Relaxed structures from a DFT study of Cu at the coincidence interface of Rh(111) with N-terminated TiN(111)

They can include metastable forms and reference structures, such as a clean host or a free molecule. Learned potentials proposed many of the starting structures, and made any amorphous part.

A periodic cell (CuN52Rh95Ti39), relaxed in r2SCAN with the first 42 atoms held:
187
Lattice="10.7495 0 0 -5.3747 9.3093 0 -5.3747 3.1031 21.6533" pbc="T T T"
Ti 5.374 3.112 17.783
Ti -2.484 3.81 17.783
Ti 0.38 4.551 17.793
Ti 3.301 5.223 17.793
Ti -4.519 5.936 17.786
Ti -1.626 6.723 17.834
Ti 1.259 7.416 17.793
Ti -6.606 8.067 17.834
Ti -0.823 9.596 17.786
Ti -8.7 10.267 17.783
Ti -5.842 10.967 17.786
Ti -2.952 11.709 17.834
Ti -3.728 8.833 17.927
N 0.761 2.892 18.72
N 3.7 3.566 18.724
N -1.254 5.034 18.724
N 1.647 5.73 18.673
N -6.202 6.382 18.72
N -0.368 7.916 18.72
N 2.494 8.59 18.724
N -3.282 7.118 18.843
N -5.437 9.304 18.843
N -2.466 10.077 18.843
N -4.146 4.289 18.853
N 0.416 10.743 18.853
N -7.455 11.467 18.853
Rh -2.357 3.338 20.601
Rh 0.396 3.372 20.629
Rh 3.08 3.438 20.626
Rh -5.03 3.458 20.601
Rh -1.055 5.634 20.626
Rh -6.436 5.826 20.629
Rh -3.788 5.757 20.551
Rh -2.447 7.959 20.623
Rh 0.23 7.992 20.629
Rh -7.835 8.117 20.626
Rh -5.126 8.16 20.623
Rh -1.035 10.319 20.551
Rh -9.172 10.393 20.601
Rh -6.362 10.422 20.551
Rh -3.612 10.38 20.623
Rh 1.647 5.73 20.652
Rh 2.967 1.827 1.138
Rh 0.281 1.859 1.14
Rh 1.602 4.162 1.135
Rh -2.408 6.53 1.143
Rh 0.298 6.545 1.136
Rh 3.015 6.482 1.134
Rh 5.671 6.488 1.139
Rh -1.036 8.841 1.141
Rh 4.356 8.831 1.139
Rh 5.676 1.846 1.16
Rh 8.36 1.858 1.16
Rh 4.311 4.14 1.155
Rh -1.073 4.21 1.157
Rh 7.008 4.176 1.16
Rh -3.735 8.834 1.162
Rh 1.678 8.839 1.156
Rh -1.053 1.07 3.337
Rh 1.631 1.076 3.328
Rh 4.316 1.079 3.336
Rh 7.008 1.071 3.347
Rh -2.395 3.407 3.345
Rh 0.293 3.406 3.329
Rh 2.97 3.404 3.345
Rh 5.658 3.404 3.343
Rh -3.739 5.733 3.344
Rh 1.635 5.731 3.332
Rh 4.317 5.733 3.327
Rh -5.083 8.056 3.329
Rh -2.396 8.061 3.337
Rh 0.291 8.054 3.33
Rh 2.98 8.051 3.343
Rh -1.047 5.735 3.35
Rh -1.064 2.62 5.527
Rh 1.627 2.622 5.534
Rh 4.315 2.628 5.545
Rh 7.001 2.627 5.541
Rh 0.285 4.947 5.532
Rh 2.98 4.95 5.528
Rh -2.408 4.95 5.543
Rh 5.668 4.955 5.524
Rh -3.745 7.283 5.54
Rh -1.062 7.286 5.534
Rh 1.628 7.286 5.526
Rh 4.32 7.279 5.533
Rh -5.092 9.607 5.537
Rh -2.406 9.612 5.535
Rh 0.279 9.618 5.531
Rh 2.97 9.614 5.541
Rh 0.289 1.829 7.727
Rh 8.329 1.812 7.736
Rh 2.96 1.873 7.731
Rh 5.607 1.876 7.743
Rh -1.042 4.147 7.712
Rh 1.636 4.182 7.713
Rh 4.316 4.214 7.731
Rh 7.022 4.19 7.744
Rh -2.396 6.495 7.732
Rh 0.275 6.497 7.707
Rh 2.959 6.509 7.715
Rh 5.668 6.528 7.729
Rh -3.752 8.834 7.702
Rh -1.097 8.834 7.727
Rh 1.579 8.83 7.717
Rh 4.293 8.828 7.726
Rh -2.366 3.303 9.896
Rh 0.352 3.343 9.887
Cu 3.041 3.479 9.913
Rh 5.696 3.496 9.911
Rh -1.04 5.628 9.89
Rh 1.626 5.734 9.865
Rh 4.329 5.855 9.893
Rh -2.463 8.001 9.92
Rh 0.184 8.022 9.895
Rh -5.126 8.136 9.918
Rh 2.87 8.092 9.89
Rh -3.722 10.373 9.897
Rh 1.475 10.393 9.918
Rh -3.698 5.698 9.976
Rh -6.507 10.359 9.967
Rh -1.115 10.436 9.951
N -2.01 2.153 11.677
N -4.165 4.34 11.678
N -3.303 7.175 11.673
N -5.366 9.303 11.675
N -2.488 10.036 11.652
N 0.406 10.695 11.701
N 0.819 2.866 11.782
N 3.673 3.548 11.776
N -1.244 5.077 11.802
N 1.657 5.73 11.843
N 4.55 6.425 11.8
N -0.396 7.897 11.804
N 2.54 8.57 11.803
Ti 7.037 2.63 12.611
Ti 4.129 1.877 12.72
Ti -0.833 3.388 12.682
Ti 2.052 4.04 12.718
Ti 4.921 4.729 12.677
Ti -2.925 5.526 12.735
Ti 0.003 6.237 12.727
Ti 2.918 6.908 12.731
Ti -4.966 7.652 12.736
Ti -2.072 8.353 12.732
Ti 0.881 9.065 12.692
Ti -6.98 9.801 12.74
Ti -4.119 10.504 12.733
N 5.384 3.103 14.021
N -2.486 3.817 14.021
N 2.07 10.274 14.028
N 2.477 2.377 14.063
N 0.41 4.534 14.082
N 3.311 5.248 14.083
N -4.544 5.976 14.055
N -1.663 6.695 14.066
N 1.241 7.405 14.089
N -6.602 8.121 14.07
N -3.72 8.835 14.059
N -0.839 9.555 14.055
N -5.782 10.975 14.054
Ti -4.139 4.285 15.232
Ti 0.427 10.747 15.234
Ti -7.454 11.473 15.233
Ti 0.804 2.848 15.261
Ti 3.725 3.555 15.253
Ti -1.268 5.024 15.256
Ti 1.652 5.726 15.26
Ti -6.176 6.437 15.262
Ti -3.304 7.18 15.288
Ti -0.419 7.904 15.262
Ti 2.5 8.612 15.26
Ti -5.363 9.299 15.289
Ti -2.497 10.024 15.287
N 2.062 4.055 16.434
N -0.006 6.212 16.434
N 2.896 6.924 16.434
N -3.725 2.628 16.459
N -0.842 3.34 16.452
N 4.967 4.767 16.452
N -2.903 5.484 16.465
N -4.956 7.645 16.499
N -2.078 8.361 16.498
N 0.826 9.084 16.453
N -7.036 9.797 16.466
N -4.138 10.496 16.498
N -1.235 11.22 16.464

A periodic cell (CuN52Rh95Ti39), relaxed in r2SCAN with the first 42 atoms held:
187
Lattice="10.7495 0 0 -5.3747 9.3093 0 -5.3747 3.1031 21.6533" pbc="T T T"
Ti 5.374 3.112 17.783
Ti -2.484 3.81 17.783
Ti 0.38 4.551 17.793
Ti 3.301 5.223 17.793
Ti -4.519 5.936 17.786
Ti -1.626 6.723 17.834
Ti 1.259 7.416 17.793
Ti -6.606 8.067 17.834
Ti -0.823 9.596 17.786
Ti -8.7 10.267 17.783
Ti -5.842 10.967 17.786
Ti -2.952 11.709 17.834
Ti -3.728 8.833 17.927
N 0.761 2.892 18.72
N 3.7 3.566 18.724
N -1.254 5.034 18.724
N 1.647 5.73 18.673
N -6.202 6.382 18.72
N -0.368 7.916 18.72
N 2.494 8.59 18.724
N -3.282 7.118 18.843
N -5.437 9.304 18.843
N -2.466 10.077 18.843
N -4.146 4.289 18.853
N 0.416 10.743 18.853
N -7.455 11.467 18.853
Rh -2.357 3.338 20.601
Rh 0.396 3.372 20.629
Rh 3.08 3.438 20.626
Rh -5.03 3.458 20.601
Rh -1.055 5.634 20.626
Rh -6.436 5.826 20.629
Rh -3.788 5.757 20.551
Rh -2.447 7.959 20.623
Rh 0.23 7.992 20.629
Rh -7.835 8.117 20.626
Rh -5.126 8.16 20.623
Rh -1.035 10.319 20.551
Rh -9.172 10.393 20.601
Rh -6.362 10.422 20.551
Rh -3.612 10.38 20.623
Rh 1.647 5.73 20.652
Rh 2.972 1.827 1.137
Rh 0.288 1.859 1.137
Rh 1.608 4.162 1.134
Rh -2.398 6.531 1.137
Rh 0.306 6.547 1.133
Rh 3.022 6.481 1.134
Rh 5.677 6.488 1.137
Rh -1.028 8.842 1.137
Rh 4.362 8.83 1.137
Rh 5.679 1.844 1.166
Rh 8.371 1.855 1.166
Rh 4.318 4.14 1.155
Rh -1.065 4.21 1.155
Rh 7.014 4.179 1.166
Rh -3.729 8.834 1.162
Rh 1.685 8.838 1.155
Rh -1.038 1.069 3.337
Rh 1.644 1.073 3.33
Rh 4.326 1.075 3.336
Rh 7.022 1.069 3.344
Rh -2.38 3.408 3.344
Rh 0.306 3.405 3.33
Rh 2.981 3.404 3.343
Rh 5.671 3.405 3.344
Rh -3.725 5.737 3.337
Rh -1.038 5.738 3.343
Rh 1.646 5.731 3.332
Rh 4.331 5.733 3.33
Rh -5.069 8.057 3.33
Rh -2.387 8.061 3.33
Rh 0.302 8.052 3.33
Rh 2.993 8.05 3.343
Rh -1.049 2.619 5.525
Rh 1.639 2.613 5.536
Rh 4.335 2.621 5.538
Rh 7.02 2.627 5.538
Rh -2.393 4.953 5.538
Rh 0.296 4.95 5.524
Rh 2.995 4.952 5.524
Rh 5.686 4.952 5.525
Rh -3.727 7.283 5.54
Rh -1.051 7.293 5.536
Rh 1.645 7.288 5.525
Rh 4.347 7.284 5.536
Rh -5.073 9.606 5.54
Rh -2.389 9.61 5.54
Rh 0.298 9.619 5.525
Rh 2.991 9.615 5.538
Rh 0.313 1.826 7.725
Rh 8.36 1.809 7.735
Rh 2.985 1.867 7.726
Rh 5.64 1.877 7.734
Rh -1.018 4.149 7.715
Rh -3.691 4.199 7.735
Rh 1.651 4.181 7.71
Rh 4.347 4.217 7.715
Rh -2.371 6.502 7.726
Rh 0.299 6.502 7.71
Rh 2.985 6.511 7.71
Rh 5.695 6.53 7.726
Cu -3.729 8.834 7.708
Rh -1.069 8.836 7.725
Rh 1.607 8.828 7.716
Rh 4.322 8.824 7.726
Rh -2.327 3.293 9.902
Rh 0.382 3.342 9.896
Rh 3.061 3.469 9.893
Rh 5.741 3.51 9.9
Rh -1.02 5.635 9.895
Rh 1.646 5.73 9.867
Rh 4.345 5.832 9.896
Rh -2.433 8.011 9.904
Rh 0.207 8.018 9.897
Rh -5.092 8.124 9.905
Rh 2.895 8.087 9.895
Rh -6.457 10.338 9.947
Rh -3.666 10.369 9.905
Rh -1.067 10.442 9.946
Rh 1.518 10.391 9.903
Rh -3.667 5.721 9.952
N -2.022 2.159 11.684
N -4.175 4.34 11.682
N -3.318 7.173 11.66
N -5.372 9.309 11.661
N -2.494 10.02 11.66
N 0.389 10.695 11.685
N 0.794 2.876 11.798
N 3.663 3.542 11.8
N -1.256 5.079 11.801
N 1.647 5.731 11.848
N 4.544 6.42 11.798
N -0.399 7.896 11.799
N 2.533 8.571 11.801
Ti 7.022 2.628 12.598
Ti 4.117 1.861 12.728
Ti -0.853 3.396 12.689
Ti 2.034 4.044 12.727
Ti 4.918 4.734 12.688
Ti -2.94 5.525 12.73
Ti -0.008 6.239 12.729
Ti 2.912 6.91 12.729
Ti -4.974 7.652 12.725
Ti -2.083 8.346 12.725
Ti 0.873 9.064 12.689
Ti -6.988 9.806 12.729
Ti -4.13 10.503 12.724
N 5.375 3.1 14.024
N -2.496 3.818 14.023
N 2.062 10.275 14.024
N 2.469 2.376 14.065
N 0.401 4.536 14.087
N 3.303 5.248 14.087
N -4.551 5.978 14.054
N -1.67 6.695 14.065
N 1.236 7.406 14.087
N -6.608 8.121 14.066
N -3.728 8.833 14.055
N -0.844 9.549 14.055
N -5.789 10.973 14.055
Ti -4.146 4.282 15.233
Ti 0.422 10.748 15.232
Ti -7.461 11.472 15.233
Ti 0.799 2.848 15.262
Ti 3.719 3.553 15.259
Ti -1.274 5.025 15.259
Ti 1.647 5.73 15.261
Ti -6.182 6.436 15.262
Ti -3.31 7.18 15.286
Ti -0.425 7.907 15.262
Ti 2.496 8.613 15.259
Ti -5.369 9.298 15.285
Ti -2.505 10.023 15.286
N 2.058 4.054 16.434
N -0.011 6.212 16.434
N 2.893 6.925 16.434
N -3.728 2.627 16.46
N -0.847 3.34 16.452
N 4.963 4.767 16.453
N -2.907 5.484 16.465
N -4.96 7.644 16.498
N -2.082 8.36 16.498
N 0.823 9.084 16.452
N -7.04 9.797 16.464
N -4.142 10.495 16.498
N -1.239 11.219 16.465

A periodic cell (CuN52Rh95Ti39), relaxed in r2SCAN with the first 42 atoms held:
187
Lattice="10.7495 0 0 -5.3747 9.3093 0 -5.3747 3.1031 21.6533" pbc="T T T"
Ti 5.374 3.112 17.783
Ti -2.484 3.81 17.783
Ti 0.38 4.551 17.793
Ti 3.301 5.223 17.793
Ti -4.519 5.936 17.786
Ti -1.626 6.723 17.834
Ti 1.259 7.416 17.793
Ti -6.606 8.067 17.834
Ti -0.823 9.596 17.786
Ti -8.7 10.267 17.783
Ti -5.842 10.967 17.786
Ti -2.952 11.709 17.834
Ti -3.728 8.833 17.927
N 0.761 2.892 18.72
N 3.7 3.566 18.724
N -1.254 5.034 18.724
N 1.647 5.73 18.673
N -6.202 6.382 18.72
N -0.368 7.916 18.72
N 2.494 8.59 18.724
N -3.282 7.118 18.843
N -5.437 9.304 18.843
N -2.466 10.077 18.843
N -4.146 4.289 18.853
N 0.416 10.743 18.853
N -7.455 11.467 18.853
Rh -2.357 3.338 20.601
Rh 0.396 3.372 20.629
Rh 3.08 3.438 20.626
Rh -5.03 3.458 20.601
Rh -1.055 5.634 20.626
Rh -6.436 5.826 20.629
Rh -3.788 5.757 20.551
Rh -2.447 7.959 20.623
Rh 0.23 7.992 20.629
Rh -7.835 8.117 20.626
Rh -5.126 8.16 20.623
Rh -1.035 10.319 20.551
Rh -9.172 10.393 20.601
Rh -6.362 10.422 20.551
Rh -3.612 10.38 20.623
Rh 1.647 5.73 20.652
Rh 2.971 1.825 1.137
Rh 0.289 1.854 1.146
Rh 1.607 4.16 1.133
Rh -2.402 6.53 1.137
Rh 0.304 6.545 1.131
Rh 3.02 6.479 1.133
Rh 5.675 6.487 1.138
Rh -1.031 8.841 1.141
Rh 4.359 8.828 1.137
Rh 5.681 1.845 1.159
Rh 8.362 1.854 1.166
Rh 4.316 4.138 1.156
Rh -1.068 4.211 1.162
Rh 7.011 4.173 1.159
Rh -3.732 8.832 1.159
Rh 1.683 8.837 1.155
Rh -1.045 1.065 3.336
Rh 1.642 1.071 3.332
Rh 4.324 1.072 3.337
Rh 7.013 1.066 3.348
Rh -2.387 3.404 3.345
Rh 0.302 3.402 3.328
Rh 2.978 3.401 3.343
Rh 5.667 3.402 3.346
Rh -3.729 5.734 3.337
Rh -1.043 5.736 3.341
Rh 1.641 5.729 3.332
Rh 4.325 5.731 3.329
Rh 2.987 8.047 3.342
Rh -5.074 8.053 3.331
Rh -2.386 8.058 3.33
Rh 0.296 8.052 3.329
Rh -1.053 2.616 5.528
Rh 1.634 2.616 5.532
Rh 4.328 2.613 5.543
Rh 7.013 2.62 5.535
Rh -2.394 4.95 5.538
Rh 0.288 4.946 5.52
Rh 2.987 4.948 5.524
Rh 5.679 4.95 5.527
Rh -3.726 7.284 5.545
Rh -1.049 7.283 5.536
Rh 1.633 7.286 5.526
Rh 4.334 7.278 5.533
Rh -5.077 9.605 5.538
Rh -2.393 9.604 5.541
Rh 0.287 9.608 5.538
Rh 2.981 9.613 5.536
Rh 0.311 1.821 7.727
Rh 8.347 1.805 7.732
Rh 2.981 1.866 7.729
Rh 5.636 1.874 7.737
Rh -1.026 4.147 7.71
Rh 1.644 4.182 7.709
Rh 4.339 4.215 7.714
Rh 7.049 4.191 7.733
Rh -2.376 6.495 7.731
Rh 0.289 6.496 7.704
Rh 2.973 6.509 7.709
Rh 5.69 6.529 7.733
Rh -3.732 8.829 7.712
Cu -1.076 8.841 7.737
Rh 1.601 8.825 7.71
Rh 4.313 8.821 7.727
Rh -2.346 3.295 9.896
Rh 0.367 3.341 9.891
Rh 3.052 3.47 9.891
Rh 5.723 3.494 9.9
Rh -1.031 5.641 9.885
Rh 1.638 5.729 9.868
Rh 4.339 5.823 9.893
Rh -2.447 7.991 9.929
Rh 0.197 8.021 9.88
Rh -5.115 8.119 9.924
Rh 2.884 8.082 9.892
Rh -3.672 10.37 9.912
Rh 1.503 10.377 9.896
Rh -3.684 5.696 9.967
Rh -6.481 10.346 9.96
Rh -1.074 10.44 9.957
N -2.019 2.157 11.677
N -4.172 4.343 11.679
N -3.308 7.18 11.665
N -5.375 9.303 11.669
N -2.498 10.027 11.662
N 0.395 10.694 11.684
N 0.798 2.87 11.794
N 3.661 3.547 11.799
N -1.254 5.08 11.797
N 1.646 5.732 11.847
N 4.547 6.428 11.796
N -0.409 7.9 11.791
N 2.533 8.572 11.799
Ti 7.024 2.63 12.593
Ti 4.118 1.862 12.718
Ti -0.849 3.397 12.683
Ti 2.033 4.045 12.727
Ti 4.919 4.738 12.685
Ti -2.936 5.527 12.732
Ti -0.009 6.244 12.72
Ti 2.912 6.912 12.726
Ti -4.971 7.65 12.739
Ti -2.081 8.351 12.742
Ti 0.869 9.06 12.682
Ti -6.989 9.805 12.734
Ti -4.133 10.504 12.736
N 5.375 3.102 14.02
N -2.495 3.818 14.021
N 2.063 10.274 14.024
N 2.471 2.377 14.066
N 0.402 4.537 14.084
N 3.304 5.25 14.085
N -4.548 5.978 14.055
N -1.668 6.696 14.066
N 1.235 7.407 14.084
N -6.609 8.121 14.068
N -3.728 8.835 14.061
N -0.842 9.554 14.054
N -5.79 10.974 14.055
Ti -4.144 4.284 15.231
Ti 0.423 10.748 15.23
Ti -7.459 11.474 15.232
Ti 0.799 2.848 15.262
Ti 3.719 3.554 15.256
Ti -1.272 5.027 15.256
Ti 1.647 5.73 15.259
Ti -6.182 6.436 15.262
Ti -3.309 7.181 15.29
Ti -0.424 7.907 15.262
Ti 2.497 8.614 15.259
Ti -5.368 9.298 15.289
Ti -2.503 10.025 15.287
N 2.058 4.055 16.434
N -0.01 6.213 16.434
N 2.892 6.925 16.434
N -3.728 2.628 16.459
N -0.847 3.341 16.452
N 4.963 4.767 16.452
N -2.906 5.484 16.465
N -4.96 7.645 16.5
N -2.081 8.361 16.498
N 0.824 9.085 16.452
N -7.04 9.798 16.464
N -4.142 10.496 16.499
N -1.238 11.22 16.465

A slab (CuN52Rh95Ti39), relaxed in r2SCAN with the first 42 atoms held:
187
Lattice="10.7495 0 0 -5.3747 9.3093 0 0 0 32.72" pbc="T T F"
Ti 4.55 0.288 12.48
Ti 7.422 0.958 12.477
Ti -0.469 1.658 12.48
Ti 2.421 2.4 12.529
Ti 5.373 3.112 12.477
Ti 8.263 3.81 12.477
Ti 0.378 4.551 12.488
Ti 3.299 5.223 12.488
Ti 6.228 5.936 12.48
Ti -1.627 6.724 12.529
Ti 1.257 7.416 12.488
Ti 4.141 8.067 12.529
Ti -3.73 8.833 12.622
N 0.759 2.892 13.415
N 3.698 3.566 13.418
N -1.256 5.034 13.418
N 1.645 5.73 13.367
N 4.545 6.382 13.415
N -0.37 7.916 13.415
N 2.493 8.59 13.418
N 2.907 0.768 13.537
N 5.789 1.435 13.547
N 8.667 2.158 13.547
N 6.601 4.289 13.547
N -3.284 7.118 13.537
N 5.31 9.304 13.537
Rh 4.339 1.011 15.246
Rh 9.76 1.114 15.246
Rh 6.96 5.757 15.246
Rh 1.761 1.071 15.317
Rh 6.95 1.084 15.296
Rh 8.39 3.339 15.296
Rh 0.394 3.373 15.324
Rh 3.078 3.438 15.32
Rh 5.717 3.459 15.296
Rh -1.057 5.635 15.32
Rh 1.645 5.73 15.347
Rh 4.311 5.826 15.324
Rh -2.448 7.959 15.317
Rh 0.228 7.992 15.324
Rh 2.913 8.118 15.32
Rh 5.621 8.16 15.317
N 10.744 -0.001 6.518
N 2.882 0.715 6.518
N 5.777 1.432 6.506
N 8.675 2.147 6.506
N 0.817 2.861 6.508
N 3.711 3.579 6.507
N 6.607 4.3 6.506
N -1.251 5.016 6.506
N 1.645 5.73 6.5
N 4.543 6.447 6.507
N -3.317 7.166 6.518
N -0.426 7.881 6.507
N 2.475 8.595 6.506
Ti 9.091 0.479 7.276
Ti 1.231 1.195 7.286
Ti 4.124 1.907 7.276
Ti 7.019 2.627 7.264
Ti -0.836 3.346 7.268
Ti 2.057 4.058 7.265
Ti 4.949 4.774 7.268
Ti -2.906 5.494 7.276
Ti -0.009 6.209 7.265
Ti 2.886 6.922 7.265
Ti 5.779 7.639 7.286
Ti -2.076 8.355 7.286
Ti 0.82 9.07 7.268
N 4.533 0.24 8.817
N 7.434 0.955 8.805
N -0.419 1.667 8.817
N 2.467 2.384 8.817
N 5.364 3.104 8.805
N 8.261 3.822 8.805
N 0.406 4.534 8.805
N 3.3 5.255 8.805
N 6.196 5.974 8.817
N -1.664 6.691 8.816
N 1.229 7.401 8.805
N 4.132 8.115 8.816
N -3.73 8.833 8.833
Ti 5.793 1.432 9.93
Ti 8.669 2.162 9.931
Ti 0.807 2.869 9.93
Ti 3.711 3.557 9.933
Ti 6.598 4.289 9.93
Ti -1.27 5.028 9.933
Ti 1.645 5.73 9.909
Ti 4.542 6.435 9.93
Ti -0.413 7.887 9.93
Ti 2.495 8.606 9.934
Ti -0.001 0.001 9.969
Ti 2.881 0.712 9.969
Ti -3.318 7.171 9.968
N -0.842 3.339 11.146
N 2.057 4.056 11.125
N 4.96 4.772 11.145
N -0.011 6.211 11.125
N 2.889 6.924 11.124
N 0.817 9.08 11.146
N 9.083 0.484 11.16
N 1.233 1.187 11.186
N 4.132 1.912 11.16
N 7.02 2.627 11.16
N -2.905 5.486 11.16
N 5.786 7.645 11.185
N -2.084 8.358 11.185
Rh 0.304 0.333 17.486
Rh 3.017 0.277 17.486
Rh 5.673 0.285 17.487
Rh 8.348 0.322 17.488
Rh -1.031 2.631 17.487
Rh 1.68 2.631 17.504
Rh 4.359 2.628 17.487
Rh 7.019 2.625 17.511
Rh -2.4 4.929 17.488
Rh 0.307 4.946 17.507
Rh 2.99 4.962 17.507
Rh 5.664 4.963 17.488
Rh -1.059 7.247 17.505
Rh -3.763 7.265 17.492
Rh 1.635 7.279 17.506
Rh 4.311 7.31 17.504
Rh 0.299 1.845 19.676
Rh 2.988 1.845 19.685
Rh 5.673 1.848 19.678
Rh 8.362 1.849 19.678
Rh -1.047 4.175 19.68
Rh 1.643 4.173 19.697
Rh 4.331 4.174 19.68
Rh 7.017 4.176 19.678
Rh -2.392 6.503 19.696
Rh 0.296 6.506 19.692
Rh 2.988 6.507 19.691
Rh 5.675 6.506 19.687
Rh -3.733 8.834 19.69
Rh -1.05 8.832 19.678
Rh 1.642 8.833 19.683
Rh 4.332 8.834 19.688
Rh 1.642 1.07 21.885
Rh 4.331 1.07 21.887
Rh 7.019 1.073 21.89
Rh 9.706 1.077 21.888
Rh 0.297 3.404 21.887
Rh 2.986 3.399 21.89
Rh 5.672 3.398 21.89
Rh 8.359 3.401 21.89
Rh -1.05 5.728 21.884
Rh 1.641 5.726 21.891
Rh 4.33 5.726 21.881
Rh 7.013 5.724 21.894
Rh -2.387 8.055 21.897
Rh 0.302 8.053 21.887
Rh 2.986 8.055 21.89
Rh 5.67 8.055 21.897
Rh 0.301 0.301 24.067
Rh 2.979 0.299 24.067
Rh 5.671 0.294 24.064
Rh 8.362 0.295 24.066
Rh -1.042 2.628 24.067
Rh 1.638 2.636 24.075
Rh 4.321 2.623 24.068
Rh 7.014 2.624 24.067
Rh 0.307 4.944 24.08
Rh 2.971 4.941 24.078
Rh -2.389 4.955 24.067
Rh 5.662 4.951 24.066
Rh -3.738 7.278 24.074
Rh -1.046 7.273 24.066
Rh 1.641 7.272 24.072
Rh 4.326 7.271 24.067
Rh 0.288 1.842 26.214
Rh 2.994 1.841 26.215
Rh 5.672 1.848 26.221
Rh 8.36 1.849 26.221
Rh -1.054 4.17 26.215
Rh 4.338 4.168 26.215
Rh 7.017 4.173 26.221
Rh -2.385 6.498 26.221
Rh 0.298 6.51 26.215
Rh 2.987 6.512 26.215
Rh 5.667 6.497 26.222
Rh -3.734 8.835 26.221
Rh -1.046 8.829 26.22
Rh 1.641 8.828 26.221
Rh 4.329 8.83 26.221
Cu 1.643 4.173 26.263
